Relaxed crystal structures

BaGaC3 (P6/mmm), relaxed in r2SCAN:
{"group": "P6/mmm", "cell": {"a": 4.335, "c": 10.301}, "sites": [["Ba", "2e", 0, 0, 0.264], ["Ga", "2d", "1/3", "2/3", 0.5], ["C", "6j", 0.3331, 0, 0]]}

YGaC3 (P6/mmm), relaxed in r2SCAN:
{"group": "P6/mmm", "cell": {"a": 4.302, "c": 8.366}, "sites": [["Y", "2e", 0, 0, 0.2697], ["Ga", "2d", "1/3", "2/3", 0.5], ["C", "6j", 0.3335, 0, 0]]}

Li2GaC3 (P-3m1), relaxed in r2SCAN:
{"group": "P-3m1", "cell": {"a": 4.314, "c": 8.582}, "sites": [["Li", "2d", "1/3", "2/3", 0.22], ["Li", "2c", 0, 0, 0.3503], ["Ga", "2d", "1/3", "2/3", 0.5411], ["C", "6g", 0.3333, 0, 0]]}

CaGaC3 (R-3m), relaxed in r2SCAN:
{"group": "R-3m", "cell": {"a": 4.312, "c": 25.884}, "sites": [["Ca", "6c", 0, 0, 0.0774], ["Ga", "6c", 0, 0, 0.3338], ["C", "18g", 0.3334, 0, 0.5]]}

LaGaC3 (P6/mmm), relaxed in r2SCAN:
{"group": "P6/mmm", "cell": {"a": 4.313, "c": 9.27}, "sites": [["La", "2e", 0, 0, 0.2661], ["Ga", "2d", "1/3", "2/3", 0.5], ["C", "6j", 0.3333, 0, 0]]}

YbGaC3 (P6/mmm), relaxed in r2SCAN:
{"group": "P6/mmm", "cell": {"a": 4.311, "c": 8.324}, "sites": [["Yb", "2e", 0, 0, 0.2676], ["Ga", "2d", "1/3", "2/3", 0.5], ["C", "6j", 0.333, 0, 0]]}

Ca3Ga4C6 (P6/mmm), relaxed in r2SCAN:
{"group": "P6/mmm", "cell": {"a": 4.301, "c": 13.009}, "sites": [["Ca", "2e", 0, 0, 0.1802], ["Ca", "1b", 0, 0, 0.5], ["Ga", "4h", "1/3", "2/3", 0.3329], ["C", "6j", 0.3332, 0, 0]]}

CaGaC3 (P63/mmc), relaxed in r2SCAN:
{"group": "P6_3/mmc", "cell": {"a": 4.311, "c": 17.258}, "sites": [["Ca", "4f", "1/3", "2/3", 0.1339], ["Ga", "2b", 0, 0, 0.25], ["Ga", "2d", "1/3", "2/3", 0.75], ["C", "12i", 0.3334, 0, 0]]}

CaGaC3 (Pmmm), relaxed in r2SCAN:
{"group": "Pmmm", "cell": {"a": 4.264, "b": 7.612, "c": 4.352}, "sites": [["Ca", "1c", 0, 0, 0.5], ["Ca", "1g", 0, 0.5, 0.5], ["Ga", "2o", 0.5, 0.3473, 0], ["C", "2i", 0.3316, 0, 0], ["C", "4y", 0.1681, 0.169, 0]]}
